Relaxed structures from a DFT study of Zr(NEtMe)4 adsorbed on fluorinated wurtzite ZnO(10-10), with 11.9 F per nm²

They can include metastable forms and reference structures, such as a clean host or a free molecule. Learned potentials proposed many of the starting structures, and made any amorphous part.

A slab (C12F48H32N4O72Zn96Zr), relaxed in r2SCAN+rVV10 with the first 108 atoms held:
265
Lattice="13.9097 0 0 -5.8234 14.46 0 0 0 37" pbc="T T F"
F 13.657 0.016 5
F 5.731 2.426 5
F 11.716 4.836 5
F 3.79 7.246 5
F 9.775 9.656 5
F 1.849 12.066 5
F 2.727 1.533 5.566
F 8.711 3.943 5.566
F 0.785 6.353 5.566
F 6.77 8.763 5.566
F -1.156 11.173 5.566
F 4.829 13.583 5.566
Zn 1.245 0.408 6.164
Zn 7.229 2.818 6.164
Zn -0.696 5.228 6.164
Zn 5.288 7.638 6.164
Zn -2.637 10.048 6.164
Zn 3.347 12.458 6.164
Zn 4.421 1.987 6.353
Zn 10.405 4.397 6.353
Zn 2.48 6.807 6.353
Zn 8.464 9.217 6.353
Zn 0.539 11.627 6.353
Zn 6.523 14.037 6.353
O 8.132 1.248 6.753
O 0.207 3.658 6.753
O 6.191 6.068 6.753
O -1.734 8.478 6.753
O 4.25 10.888 6.753
O -3.675 13.298 6.753
F 5.126 0.111 6.923
F 11.11 2.521 6.923
F 3.185 4.931 6.923
F 9.169 7.341 6.923
F 1.244 9.751 6.923
F 7.228 12.161 6.923
Zn 7.046 0.009 7.645
O 13.606 0.582 7.563
Zn -0.88 2.418 7.645
O 5.681 2.992 7.563
Zn 5.105 4.829 7.645
O 11.665 5.402 7.563
Zn -2.821 7.239 7.645
O 3.74 7.812 7.563
Zn 3.163 9.649 7.645
O 9.724 10.222 7.563
Zn -4.762 12.059 7.645
O 1.798 12.632 7.563
Zn 9.713 1.339 7.679
Zn 1.788 3.749 7.679
Zn 7.772 6.159 7.679
Zn -0.153 8.569 7.679
Zn 5.831 10.979 7.679
Zn -2.094 13.389 7.679
F 2.922 2.118 7.988
F 8.906 4.528 7.988
F 0.981 6.938 7.988
F 6.965 9.348 7.988
F -0.961 11.758 7.988
F 5.024 14.168 7.988
Zn 13.888 0.024 9.412
Zn 5.962 2.434 9.412
Zn 11.947 4.844 9.412
Zn 4.021 7.254 9.412
Zn 10.005 9.664 9.412
Zn 2.08 12.074 9.412
O 6.696 0.603 9.505
O 12.681 3.013 9.505
O 4.755 5.423 9.505
O 10.739 7.833 9.505
O 2.814 10.243 9.505
O 8.798 12.653 9.505
O 9.691 1.833 9.573
O 1.766 4.242 9.573
O 7.75 6.652 9.573
O -0.175 9.062 9.573
O 5.809 11.473 9.573
O -2.116 13.883 9.573
Zn 3 1.22 9.766
Zn 8.985 3.63 9.766
Zn 1.059 6.04 9.766
Zn 7.043 8.45 9.766
Zn -0.882 10.86 9.766
Zn 5.102 13.27 9.766
Zn 8.406 0.615 10.447
Zn 11.454 1.827 10.44
Zn 0.481 3.025 10.447
Zn 3.529 4.237 10.44
Zn 6.465 5.435 10.447
Zn 9.513 6.647 10.44
Zn -1.46 7.845 10.447
Zn 1.588 9.057 10.44
Zn 4.524 10.255 10.447
Zn 7.572 11.467 10.44
Zn -3.401 12.665 10.447
Zn -0.353 13.877 10.44
O 12.227 0.025 10.519
O 1.209 1.193 10.48
O 4.302 2.435 10.519
O 7.193 3.603 10.48
O 10.286 4.845 10.519
O -0.732 6.013 10.48
O 2.361 7.255 10.519
O 5.252 8.423 10.48
O 8.345 9.665 10.519
O -2.673 10.833 10.48
O 0.42 12.075 10.519
O 3.311 13.243 10.48
O 5.256 0.023 12.297
O 8.137 1.164 12.304
O 11.219 2.412 12.301
Zn 7.446 3.003 12.343
O 3.328 4.8 12.328
Zn -0.519 5.419 12.349
O 6.23 6.007 12.339
O 9.322 7.245 12.313
Zn 5.484 7.836 12.347
O -1.699 8.406 12.34
O 1.394 9.63 12.315
Zn -2.449 10.224 12.343
O 4.269 10.813 12.332
O 7.338 12.088 12.287
Zn 3.551 12.654 12.346
O -3.662 13.255 12.333
Zn 1.415 0.623 12.355
Zn 4.534 1.845 12.379
O 0.219 3.571 12.383
Zn 10.528 4.251 12.38
Zn 2.6 6.632 12.364
Zn 8.571 9.054 12.377
Zn 0.663 11.448 12.367
Zn 6.649 13.925 12.396
Zn -1.849 13.22 12.99
Zn 9.927 1.209 13.073
Zn 2.005 3.629 13.122
Zn 8.027 6.021 13.056
Zn 0.082 8.438 13.083
Zn 6.064 10.864 13.057
O 8.739 4.226 13.214
O 0.813 6.63 13.193
O 6.783 9.057 13.216
O -1.129 11.434 13.185
O 4.856 13.872 13.214
O 2.737 1.812 13.271
O 5.764 3.001 13.333
O -2.194 5.454 13.329
O 3.805 7.803 13.335
O 9.775 10.253 13.309
O 1.863 12.636 13.323
O -0.224 0.643 13.414
Zn 5.019 4.822 13.395
Zn 10.972 7.273 13.44
Zn 3.062 9.63 13.399
Zn 9.007 12.063 13.366
Zn 1.106 14.458 13.378
Zn 12.838 2.431 13.477
F 9.318 1.851 14.815
F 7.923 6.917 14.841
F -1.81 13.945 14.833
F 2.002 4.537 14.927
F -0.09 9.349 14.859
F 5.813 11.61 14.871
Zn 2.912 1.156 15.059
Zn 8.82 3.748 15.115
Zn 0.846 6.162 15.085
Zn 6.796 8.576 15.107
Zn -1.152 11.081 15.112
Zn 4.895 13.412 15.111
O 6.695 0.532 15.232
Zn 6.232 2.395 15.166
O 12.194 2.941 15.205
Zn -1.824 4.809 15.196
Zn 4.138 7.207 15.191
Zn -3.789 9.803 15.21
O 2.767 10.172 15.245
Zn 2.236 12.025 15.16
O 8.576 12.564 15.162
O 4.766 5.378 15.251
O 10.682 7.946 15.261
Zn -5.771 14.456 15.254
F 4.3 2.338 15.827
F 12.096 0.093 15.905
F 10.107 5.032 15.879
O -0.772 6.16 15.949
F 2.217 7.333 15.908
F 8.21 9.692 15.943
F 0.335 12.094 15.932
O -2.764 11.158 16.002
O 7.232 3.688 16.073
O 5.239 8.44 16.074
O 3.352 13.196 16.091
O 1.686 0.391 16.259
Zn 3.617 4.231 16.376
Zn 9.434 6.893 16.441
Zn 8.323 0.408 16.478
Zn 1.509 9.226 16.461
Zn 7.5 11.59 16.453
Zn -3.622 12.807 16.521
Zn -0.271 14.011 16.515
Zn 6.327 5.257 16.632
Zn -1.657 7.728 16.554
Zn 4.341 10.041 16.604
Zn 11.575 2.146 16.816
F 9.808 1.388 17.219
F 2.203 3.233 17.192
F 7.769 6.402 17.295
F -0.158 8.753 17.294
F 5.877 11.045 17.321
F -1.908 13.648 17.386
F -0.446 1.474 17.704
F 6.912 0.049 17.81
Zn 1.615 1.437 17.833
H -0.508 4.021 17.808
F 4.834 4.764 17.807
H -1.958 5.03 17.81
F 10.806 7.233 17.792
F 2.845 9.676 17.809
F 8.801 12.252 17.757
H 11.313 0.048 18.383
C -1.407 4.276 18.378
H 9.753 3.975 18.5
N 11.669 3.086 18.637
H 6.32 12.973 18.604
H 3.829 12.818 18.736
C 5.727 13.737 19.125
H 9.38 1.629 19.349
C 10.405 3.537 19.267
H -1.112 4.78 19.309
H -3.102 13.79 19.269
H 1.362 3.913 19.514
C 4.419 13.124 19.602
N 1.383 1.796 19.735
H -4.809 13.581 19.695
Zr 13 1.757 19.832
H 2.948 3.245 19.871
C 9.664 2.443 20.012
H 10.647 4.348 19.968
C 1.88 3.144 20.09
C -3.83 13.868 20.082
H 4.591 12.238 20.215
H 3.833 13.842 20.18
N 6.554 14.339 20.173
H 8.753 2.854 20.451
C 1.991 0.807 20.656
H 10.266 2.042 20.833
H 7.336 12.493 20.813
H -3.545 13.135 20.839
H 3.019 1.118 20.875
H -0.319 4.652 21.132
H 1.723 3.332 21.155
C 6.927 13.422 21.23
H 1.453 0.845 21.616
N -1.052 2.74 21.641
H 6.072 13.159 21.864
H 7.691 13.865 21.874
C -0.749 4.119 21.98
H -1.657 4.657 22.286
H 11.835 1.096 22.437
C 12.247 2.048 22.781
H -0.028 4.2 22.802
H 11.389 2.639 23.137
H 0.148 1.198 23.617
C -0.713 1.784 23.945
H -0.343 2.707 24.392
H 12.683 1.222 24.728

A slab (C12F48H32N4O72Zn96Zr), relaxed in r2SCAN+rVV10 with the first 108 atoms held:
265
Lattice="13.9097 0 0 -5.8234 14.46 0 0 0 37" pbc="T T F"
F 13.657 0.016 5
F 5.731 2.426 5
F 11.716 4.836 5
F 3.79 7.246 5
F 9.775 9.656 5
F 1.849 12.066 5
F 2.727 1.533 5.566
F 8.711 3.943 5.566
F 0.785 6.353 5.566
F 6.77 8.763 5.566
F -1.156 11.173 5.566
F 4.829 13.583 5.566
Zn 1.245 0.408 6.164
Zn 7.229 2.818 6.164
Zn -0.696 5.228 6.164
Zn 5.288 7.638 6.164
Zn -2.637 10.048 6.164
Zn 3.347 12.458 6.164
Zn 4.421 1.987 6.353
Zn 10.405 4.397 6.353
Zn 2.48 6.807 6.353
Zn 8.464 9.217 6.353
Zn 0.539 11.627 6.353
Zn 6.523 14.037 6.353
O 8.132 1.248 6.753
O 0.207 3.658 6.753
O 6.191 6.068 6.753
O -1.734 8.478 6.753
O 4.25 10.888 6.753
O -3.675 13.298 6.753
F 5.126 0.111 6.923
F 11.11 2.521 6.923
F 3.185 4.931 6.923
F 9.169 7.341 6.923
F 1.244 9.751 6.923
F 7.228 12.161 6.923
Zn 7.046 0.009 7.645
O 13.606 0.582 7.563
Zn -0.88 2.418 7.645
O 5.681 2.992 7.563
Zn 5.105 4.829 7.645
O 11.665 5.402 7.563
Zn -2.821 7.239 7.645
O 3.74 7.812 7.563
Zn 3.163 9.649 7.645
O 9.724 10.222 7.563
Zn -4.762 12.059 7.645
O 1.798 12.632 7.563
Zn 9.713 1.339 7.679
Zn 1.788 3.749 7.679
Zn 7.772 6.159 7.679
Zn -0.153 8.569 7.679
Zn 5.831 10.979 7.679
Zn -2.094 13.389 7.679
F 2.922 2.118 7.988
F 8.906 4.528 7.988
F 0.981 6.938 7.988
F 6.965 9.348 7.988
F -0.961 11.758 7.988
F 5.024 14.168 7.988
Zn 13.888 0.024 9.412
Zn 5.962 2.434 9.412
Zn 11.947 4.844 9.412
Zn 4.021 7.254 9.412
Zn 10.005 9.664 9.412
Zn 2.08 12.074 9.412
O 6.696 0.603 9.505
O 12.681 3.013 9.505
O 4.755 5.423 9.505
O 10.739 7.833 9.505
O 2.814 10.243 9.505
O 8.798 12.653 9.505
O 9.691 1.833 9.573
O 1.766 4.242 9.573
O 7.75 6.652 9.573
O -0.175 9.062 9.573
O 5.809 11.473 9.573
O -2.116 13.883 9.573
Zn 3 1.22 9.766
Zn 8.985 3.63 9.766
Zn 1.059 6.04 9.766
Zn 7.043 8.45 9.766
Zn -0.882 10.86 9.766
Zn 5.102 13.27 9.766
Zn 8.406 0.615 10.447
Zn 11.454 1.827 10.44
Zn 0.481 3.025 10.447
Zn 3.529 4.237 10.44
Zn 6.465 5.435 10.447
Zn 9.513 6.647 10.44
Zn -1.46 7.845 10.447
Zn 1.588 9.057 10.44
Zn 4.524 10.255 10.447
Zn 7.572 11.467 10.44
Zn -3.401 12.665 10.447
Zn -0.353 13.877 10.44
O 12.227 0.025 10.519
O 1.209 1.193 10.48
O 4.302 2.435 10.519
O 7.193 3.603 10.48
O 10.286 4.845 10.519
O -0.732 6.013 10.48
O 2.361 7.255 10.519
O 5.252 8.423 10.48
O 8.345 9.665 10.519
O -2.673 10.833 10.48
O 0.42 12.075 10.519
O 3.311 13.243 10.48
Zn 1.427 0.599 12.349
O 8.165 1.182 12.342
O 11.259 2.427 12.308
Zn 7.422 3.014 12.349
O 0.251 3.588 12.336
O 3.335 4.801 12.319
Zn -0.503 5.403 12.342
O 6.203 5.99 12.33
O 9.271 7.268 12.286
Zn 5.484 7.831 12.344
O -1.715 8.434 12.336
O 1.384 9.666 12.297
O 4.267 10.805 12.315
O 7.331 12.047 12.301
Zn 3.567 12.64 12.339
O -0.56 14.439 12.338
Zn 4.538 1.813 12.367
Zn 10.511 4.236 12.377
Zn 2.609 6.621 12.365
Zn 8.58 9.105 12.395
Zn -2.458 10.263 12.351
Zn 0.66 11.489 12.376
O -3.651 13.216 12.379
Zn 6.655 13.889 12.378
Zn 9.965 1.204 13.049
Zn 0.101 8.4 12.982
Zn 2.027 3.607 13.094
Zn 7.998 6.043 13.055
Zn 6.047 10.853 13.107
Zn -1.877 13.274 13.149
O 2.758 1.796 13.221
O 8.723 4.238 13.213
O 0.817 6.613 13.182
O 6.786 9.047 13.207
O 4.86 13.868 13.204
O -0.251 0.642 13.321
O 5.746 2.978 13.342
O 11.718 5.437 13.301
O 3.799 7.812 13.327
O -1.137 11.457 13.261
O 1.889 12.643 13.333
Zn 6.955 -0.001 13.409
Zn 12.913 2.457 13.426
Zn 5.004 4.807 13.404
Zn 10.943 7.242 13.357
Zn 3.054 9.638 13.387
O -4.101 10.279 13.392
Zn 8.967 12.069 13.455
F 9.862 2.106 14.829
F 0.172 9.124 14.824
F 1.843 4.527 14.862
F 7.713 6.745 14.877
F 5.48 11.514 14.874
Zn -0.938 10.788 15.039
F -1.922 14.111 15.01
Zn 2.772 1.322 15.113
Zn 8.736 3.768 15.105
Zn 0.805 6.272 15.109
Zn 6.824 8.557 15.1
Zn 4.937 13.421 15.103
Zn 0.1 0.009 15.195
Zn 6.073 2.373 15.2
O 12.629 3.144 15.235
Zn -1.841 4.999 15.201
O 4.707 5.352 15.249
Zn 4.17 7.206 15.168
O 10.502 7.72 15.159
Zn -3.843 9.617 15.229
O 2.857 10.184 15.244
Zn 2.369 12.038 15.163
O 8.335 12.605 15.169
O 6.676 0.536 15.268
F 12.038 0.266 15.849
F 8.194 9.731 15.807
F 0.434 11.975 15.814
F 4.15 2.499 15.914
F 2.277 7.289 15.949
O 1.148 1.347 15.979
F 10.166 4.859 15.958
O -0.812 6.35 15.996
O 7.179 3.614 16.069
O 5.291 8.371 16.1
O 3.353 13.348 16.065
O -2.191 10.011 16.195
Zn 11.362 2.124 16.425
Zn -0.267 13.829 16.43
Zn 0.279 2.941 16.541
Zn 3.467 4.401 16.471
Zn 9.475 6.766 16.487
Zn -1.654 8.004 16.489
Zn 1.708 9.219 16.531
Zn 4.502 10.068 16.51
Zn 8.261 0.45 16.635
Zn 6.302 5.228 16.595
Zn 7.697 11.812 16.777
H -4.088 13.493 17.203
F 9.704 1.607 17.283
F 1.797 3.935 17.297
F 7.858 6.207 17.33
F 6.04 10.957 17.305
F 0.047 8.887 17.374
F -1.579 12.757 17.358
F -4.396 10.929 17.636
F 12.705 2.568 17.78
F 4.814 4.847 17.808
F 10.786 7.501 17.767
F 3.069 9.73 17.822
Zn -2.288 10.953 17.829
F 0.964 14.415 17.824
H 5.335 13.244 17.94
C -4.485 13.645 18.207
H 13.001 0.406 18.331
H 1.28 0.257 18.4
H 6.918 8.537 18.356
H 8.684 8.669 18.408
N 8.118 12.985 18.416
H -3.683 13.271 18.883
C 5.702 13.449 18.948
C 7.126 13.958 18.939
C 7.782 8.648 19.025
H -0.903 8.814 19.412
H 5.054 14.213 19.383
H 5.59 12.531 19.524
H 5.592 10.03 19.646
H 7.842 7.754 19.655
H -3.415 8.952 19.69
N -2.677 10.92 19.723
Zr 8.983 11.414 19.703
N 7.676 9.874 19.799
H 7.416 14.252 19.956
H -1.856 12.819 20.146
C -2.734 9.554 20.303
C -1.402 8.825 20.384
C 6.367 10.037 20.425
H -0.746 11.486 20.442
C -1.793 11.793 20.512
H -1.57 7.79 20.684
H -4.032 14.272 20.836
H 6.323 11.029 20.894
H 5.963 7.989 21.018
H -0.73 9.283 21.11
H -3.171 9.627 21.313
C 6.048 8.976 21.473
N -4.914 12.467 21.469
H -2.09 11.782 21.566
C -4.37 13.783 21.75
H 5.095 9.2 21.955
H 6.824 8.931 22.241
H -5.129 14.432 22.208
H 7.911 10.923 22.359
H -3.514 13.748 22.434
C 8.376 11.869 22.651
H 7.565 12.521 23.011
H -3.749 10.943 23.461
C -4.565 11.587 23.796
H -4.133 12.502 24.202
H 8.823 11.079 24.609

A slab (C12F48H32N4O72Zn96Zr), relaxed in r2SCAN+rVV10 with the first 108 atoms held:
265
Lattice="13.9097 0 0 -5.8234 14.46 0 0 0 37" pbc="T T F"
F 13.657 0.016 5
F 5.731 2.426 5
F 11.716 4.836 5
F 3.79 7.246 5
F 9.775 9.656 5
F 1.849 12.066 5
F 2.727 1.533 5.566
F 8.711 3.943 5.566
F 0.785 6.353 5.566
F 6.77 8.763 5.566
F -1.156 11.173 5.566
F 4.829 13.583 5.566
Zn 1.245 0.408 6.164
Zn 7.229 2.818 6.164
Zn -0.696 5.228 6.164
Zn 5.288 7.638 6.164
Zn -2.637 10.048 6.164
Zn 3.347 12.458 6.164
Zn 4.421 1.987 6.353
Zn 10.405 4.397 6.353
Zn 2.48 6.807 6.353
Zn 8.464 9.217 6.353
Zn 0.539 11.627 6.353
Zn 6.523 14.037 6.353
O 8.132 1.248 6.753
O 0.207 3.658 6.753
O 6.191 6.068 6.753
O -1.734 8.478 6.753
O 4.25 10.888 6.753
O -3.675 13.298 6.753
F 5.126 0.111 6.923
F 11.11 2.521 6.923
F 3.185 4.931 6.923
F 9.169 7.341 6.923
F 1.244 9.751 6.923
F 7.228 12.161 6.923
Zn 7.046 0.009 7.645
O 13.606 0.582 7.563
Zn -0.88 2.418 7.645
O 5.681 2.992 7.563
Zn 5.105 4.829 7.645
O 11.665 5.402 7.563
Zn -2.821 7.239 7.645
O 3.74 7.812 7.563
Zn 3.163 9.649 7.645
O 9.724 10.222 7.563
Zn -4.762 12.059 7.645
O 1.798 12.632 7.563
Zn 9.713 1.339 7.679
Zn 1.788 3.749 7.679
Zn 7.772 6.159 7.679
Zn -0.153 8.569 7.679
Zn 5.831 10.979 7.679
Zn -2.094 13.389 7.679
F 2.922 2.118 7.988
F 8.906 4.528 7.988
F 0.981 6.938 7.988
F 6.965 9.348 7.988
F -0.961 11.758 7.988
F 5.024 14.168 7.988
Zn 13.888 0.024 9.412
Zn 5.962 2.434 9.412
Zn 11.947 4.844 9.412
Zn 4.021 7.254 9.412
Zn 10.005 9.664 9.412
Zn 2.08 12.074 9.412
O 6.696 0.603 9.505
O 12.681 3.013 9.505
O 4.755 5.423 9.505
O 10.739 7.833 9.505
O 2.814 10.243 9.505
O 8.798 12.653 9.505
O 9.691 1.833 9.573
O 1.766 4.242 9.573
O 7.75 6.652 9.573
O -0.175 9.062 9.573
O 5.809 11.473 9.573
O -2.116 13.883 9.573
Zn 3 1.22 9.766
Zn 8.985 3.63 9.766
Zn 1.059 6.04 9.766
Zn 7.043 8.45 9.766
Zn -0.882 10.86 9.766
Zn 5.102 13.27 9.766
Zn 8.406 0.615 10.447
Zn 11.454 1.827 10.44
Zn 0.481 3.025 10.447
Zn 3.529 4.237 10.44
Zn 6.465 5.435 10.447
Zn 9.513 6.647 10.44
Zn -1.46 7.845 10.447
Zn 1.588 9.057 10.44
Zn 4.524 10.255 10.447
Zn 7.572 11.467 10.44
Zn -3.401 12.665 10.447
Zn -0.353 13.877 10.44
O 12.227 0.025 10.519
O 1.209 1.193 10.48
O 4.302 2.435 10.519
O 7.193 3.603 10.48
O 10.286 4.845 10.519
O -0.732 6.013 10.48
O 2.361 7.255 10.519
O 5.252 8.423 10.48
O 8.345 9.665 10.519
O -2.673 10.833 10.48
O 0.42 12.075 10.519
O 3.311 13.243 10.48
O 5.25 0.045 12.293
O 8.138 1.178 12.312
O 11.214 2.408 12.294
Zn 7.423 3.014 12.347
O 3.337 4.805 12.345
Zn -0.504 5.426 12.349
O 9.329 7.216 12.321
Zn 5.5 7.822 12.348
O -1.685 8.405 12.341
O 1.387 9.643 12.317
Zn -2.421 10.227 12.342
O 4.259 10.812 12.324
O 7.318 12.062 12.287
Zn 3.512 12.636 12.332
O -3.663 13.246 12.338
Zn 1.461 0.638 12.36
Zn 4.495 1.862 12.409
O 0.247 3.585 12.368
Zn 10.547 4.258 12.372
O 6.227 5.988 12.356
Zn 2.617 6.637 12.367
Zn 8.578 9.02 12.365
Zn 0.646 11.461 12.376
Zn 6.624 13.892 12.365
Zn -1.857 13.272 13.037
Zn 9.926 1.198 13.054
Zn 8.025 5.997 13.072
Zn 0.096 8.43 13.09
Zn 6.052 10.826 13.053
Zn 2.027 3.625 13.157
O 8.761 4.203 13.202
O 0.828 6.627 13.196
O 6.803 9.041 13.223
O -1.144 11.47 13.203
O 4.836 13.849 13.179
O -0.245 0.633 13.318
O 5.746 3.026 13.33
O -2.176 5.448 13.335
O 3.819 7.822 13.332
O 9.797 10.205 13.295
Zn 9.017 11.995 13.294
O 1.837 12.666 13.326
Zn 6.91 0.037 13.396
O 2.721 1.806 13.352
Zn 12.87 2.443 13.405
Zn -2.923 7.267 13.441
Zn 3.055 9.641 13.405
Zn 4.993 4.841 13.479
F 7.917 6.91 14.847
F -1.812 14.083 14.841
F 9.473 1.786 14.886
F -0.096 9.362 14.858
F 5.701 11.51 14.876
F 1.961 4.468 14.975
Zn 4.812 13.308 15.036
Zn -5.741 14.311 15.038
O 12.234 2.937 15.139
Zn 8.92 3.705 15.083
Zn 0.882 6.131 15.083
Zn 6.846 8.601 15.13
Zn -1.145 11.08 15.121
O 8.568 12.413 15.112
O 6.722 0.603 15.249
Zn 6.175 2.454 15.181
Zn -1.803 4.804 15.212
Zn 4.189 7.265 15.195
Zn -3.806 9.802 15.207
O 2.773 10.242 15.235
Zn 2.201 12.085 15.175
Zn 2.896 1.307 15.264
O 4.796 5.443 15.345
O -3.2 7.956 15.259
F 4.223 2.646 15.762
F 2.227 7.402 15.803
F 6.307 14.338 15.792
F 10.149 5.038 15.867
O -0.753 6.169 15.938
F 0.318 12.127 15.944
O 7.33 3.663 16.017
F 8.231 9.711 16.031
O -2.763 11.144 16.013
O 1.587 0.277 16.136
O 5.264 8.531 16.068
O 3.319 13.269 16.099
Zn 1.551 9.265 16.446
Zn -3.554 12.833 16.38
Zn 8.406 0.521 16.536
Zn 11.661 1.782 16.499
Zn 9.509 6.902 16.461
Zn -1.611 7.748 16.548
Zn 7.51 11.664 16.507
Zn -0.219 14.067 16.518
Zn 6.483 5.268 16.562
Zn 4.382 10.14 16.578
Zn 3.635 4.489 16.711
H 0.876 3.527 16.862
F 9.995 1.44 17.341
F 7.853 6.448 17.305
F -0.098 8.76 17.292
F -1.86 13.628 17.335
F 5.907 11.167 17.365
F 13.222 1.47 17.611
H 0.175 4.99 17.571
F 2.685 2.104 17.74
C 0.873 4.166 17.741
F 8.736 12.743 17.745
F 6.96 0.155 17.814
F 10.875 7.285 17.803
F 2.895 9.712 17.789
F 5.237 4.588 17.861
H 1.56 6.667 17.95
Zn 1.024 0.559 17.965
H 4.051 6.852 18.048
N 2.225 4.662 18.087
H 4.992 1.823 18.625
H 0.408 3.564 18.552
C 2.123 6.036 18.648
C 3.459 6.675 18.953
H 3.568 0.148 19.343
H 6.248 2.838 19.315
H 3.297 7.649 19.415
C 5.4 2.194 19.569
Zr 2.486 2.951 19.617
H 1.533 6 19.565
H 4.06 6.051 19.617
N 1.589 0.793 19.817
H 12.627 0.767 19.763
H -3.3 13.334 19.96
H 5.767 1.326 20.125
C -3.047 14.396 20.06
H -0.238 5.045 20.178
N 4.385 2.939 20.307
H -0.638 2.192 20.578
C 13.148 1.111 20.656
C 0.575 0.419 20.824
H -5.394 13.791 20.783
N 1.294 3.901 20.994
H 5.724 4.375 21.006
H 3.163 0.096 21.075
C 0.117 4.736 21.163
C 4.935 3.721 21.405
H 12.512 0.9 21.517
H -0.694 4.141 21.612
H 1.174 6.573 21.641
H 0.986 0.627 21.821
H 4.153 4.384 21.789
C 0.349 5.972 22.028
H -0.55 6.591 22.04
H 2.504 2.536 22.08
H 6.332 2.263 22.21
C 1.707 3.281 22.247
C 5.497 2.879 22.545
H 0.872 2.746 22.721
H 4.732 2.216 22.956
H 2.116 3.997 22.968
H 0.579 5.704 23.06
H 5.859 3.522 23.35
